Relaxed structures from a DFT study of interstitial H in amorphous In-Ga-Zn oxide (In:Ga:Zn = 2:1:2)

They can include metastable forms and reference structures, such as a clean host or a free molecule. Learned potentials proposed many of the starting structures, and made any amorphous part.

A periodic cell (Ga14In28O91Zn28), relaxed in r2SCAN:
161
Lattice="12.618 0 0 0 12.618 0 0 0 12.618" pbc="T T T"
Zn 5.715 4.263 0.215
In 1.765 9.648 0.157
Ga 6.809 7.214 0.271
O 1.717 11.881 0.319
O 4.23 3.095 0.652
In 9.4 4.961 0.736
O 9.415 9.774 0.707
O 7.579 3.715 0.753
O 11.321 5.914 0.814
In 10.735 7.996 0.779
O 2.935 7.907 0.852
O 5.593 6.009 1.081
Zn 5.227 1.551 1.157
O 12.375 9.409 1.165
O 6.509 8.7 1.295
O 7.152 11.576 1.346
O 1.327 5.106 1.418
Ga 8.249 0.478 1.488
In 11.011 11.171 1.591
O 1.713 1.96 1.731
Ga 7.852 9.872 1.715
Zn 2.779 3.677 1.774
In 4.326 9.268 1.82
O 6.95 1.556 2.207
Zn 2.444 6.57 2.281
O 2.384 10.214 2.314
O 9.757 0.072 2.381
Zn 12.485 1.708 2.424
Zn 12.284 4.87 2.401
In 2.269 12.388 2.357
O 4.403 0.401 2.478
O 11.36 3.139 2.485
Ga 7.552 3.326 2.69
O 8.793 4.891 2.719
O 10.154 7.674 2.741
O 0.127 12.512 2.87
Zn 5.974 11.909 2.991
O 3.435 4.907 3.108
Zn 5.322 5.664 3.197
In 0.683 9.339 3.159
O 4.142 7.617 3.275
O 8.445 9.796 3.447
O 5.305 10.146 3.444
O 11.409 10.306 3.541
Ga 9.649 6.179 3.644
O 1.175 7.372 3.581
O 6.214 3.933 3.802
O 11.252 5.381 4.063
Zn 8.969 0.601 4.164
Zn 4.377 1.307 4.215
O 8.629 2.549 4.15
Zn 10.493 3.306 4.192
O 6.444 6.845 4.301
Ga 5.499 8.496 4.393
In 10.136 8.923 4.45
O 2.889 12.49 4.515
O 7.276 12.134 4.571
Ga 2.846 4.346 4.783
O 1.023 4.48 4.923
Zn 2.97 7.443 4.928
In 12.111 11.863 4.889
O 1.145 10.322 4.976
Ga 7.784 10.42 5.045
O 3.179 2.574 5.139
In 0.085 6.438 5.195
O 9.224 6.987 5.272
O 10.282 0.092 5.373
In 7.081 3.113 5.624
In 3.216 10.724 5.58
O 5.578 1.588 5.732
O 3.686 5.71 5.722
O 4.12 8.827 5.713
O 6.75 9.115 5.691
Zn 2.084 1.004 5.848
Ga 7.48 6.685 5.804
O 11.575 8.216 5.853
O 10.94 3.334 6.068
O 9.296 10.002 6.124
O 0.267 0.773 6.27
Zn 6.324 12.526 6.31
O 8.098 4.897 6.414
O 1.61 7.375 6.355
In 0.39 3.547 6.748
In 0.632 9.23 6.781
O 4.898 11.281 6.771
In 10.11 5.213 6.958
Zn 5.105 5.642 6.973
Zn 9.596 11.841 6.973
Zn 5.441 9.332 7.144
O 11.785 10.848 7.065
In 4.189 2.589 7.232
O 12.2 5.537 7.151
O 6.41 7.019 7.233
O 8.11 2.129 7.342
Zn 10.123 2.16 7.388
O 5.823 3.884 7.393
O 2.411 3.92 7.462
Zn 2.464 5.949 7.452
O 2.26 10.31 7.461
O 2.985 0.897 7.607
O 7.689 11.913 7.606
In 10.35 8.923 7.724
Ga 12.192 12.529 7.823
O 10.5 0.48 8.219
O 10.177 6.867 8.344
Zn 4.374 12.247 8.36
O 0.038 2.643 8.601
O 9.898 3.859 8.639
In 7.708 4.003 8.59
Ga 7.644 0.888 8.729
O 4.282 6.199 8.749
Ga 12.242 6.556 8.736
O 12.317 8.475 8.684
O 5.748 0.947 8.759
O 5.98 9.223 8.977
O 1.467 6.312 9.085
Zn 7.583 10.56 9.102
In 1.8 1.737 9.202
O 0.769 12.383 9.216
In 6.149 7.109 9.34
O 9.293 9.714 9.301
In 2.102 10.559 9.438
O 3.66 2.715 9.491
O 7.737 5.82 9.654
O 7.508 2.446 10.013
In 3.698 4.678 10.002
O 3.888 11.475 10.065
O 8.414 12.461 10.129
In 11.425 3.412 10.213
O 3.12 8.831 10.242
O 11.672 5.649 10.287
In 9.614 6.277 10.436
Ga 2.179 7.321 10.418
In 5.407 2.102 10.505
Zn 12.105 8.857 10.63
O 5.518 4.175 10.913
In 5.043 9.682 10.887
O 11.327 1.414 10.967
O 0.714 10.321 10.989
Ga 9.878 0.321 11.176
O 2.043 1.093 11.181
O 7.124 10.313 11.168
O 10.447 8.148 11.299
Zn 9.084 9.648 11.268
O 2.819 5.85 11.441
O 5.646 7.563 11.405
In 0.245 12.43 11.379
O 0.582 3.652 11.462
O 9.73 4.149 11.469
O 0.774 7.661 11.617
Zn 8.286 2.84 11.721
Zn 6.998 12.139 11.749
Zn 3.479 12.274 11.884
O 5.359 0.614 11.985
In 0.45 5.609 12.122
O 10.973 11.709 12.121
O 8.578 0.998 12.392
Zn 1.538 2.398 12.482
Zn 4.137 6.721 12.538
O 8.532 6.726 12.53
O 4.031 10.352 12.608
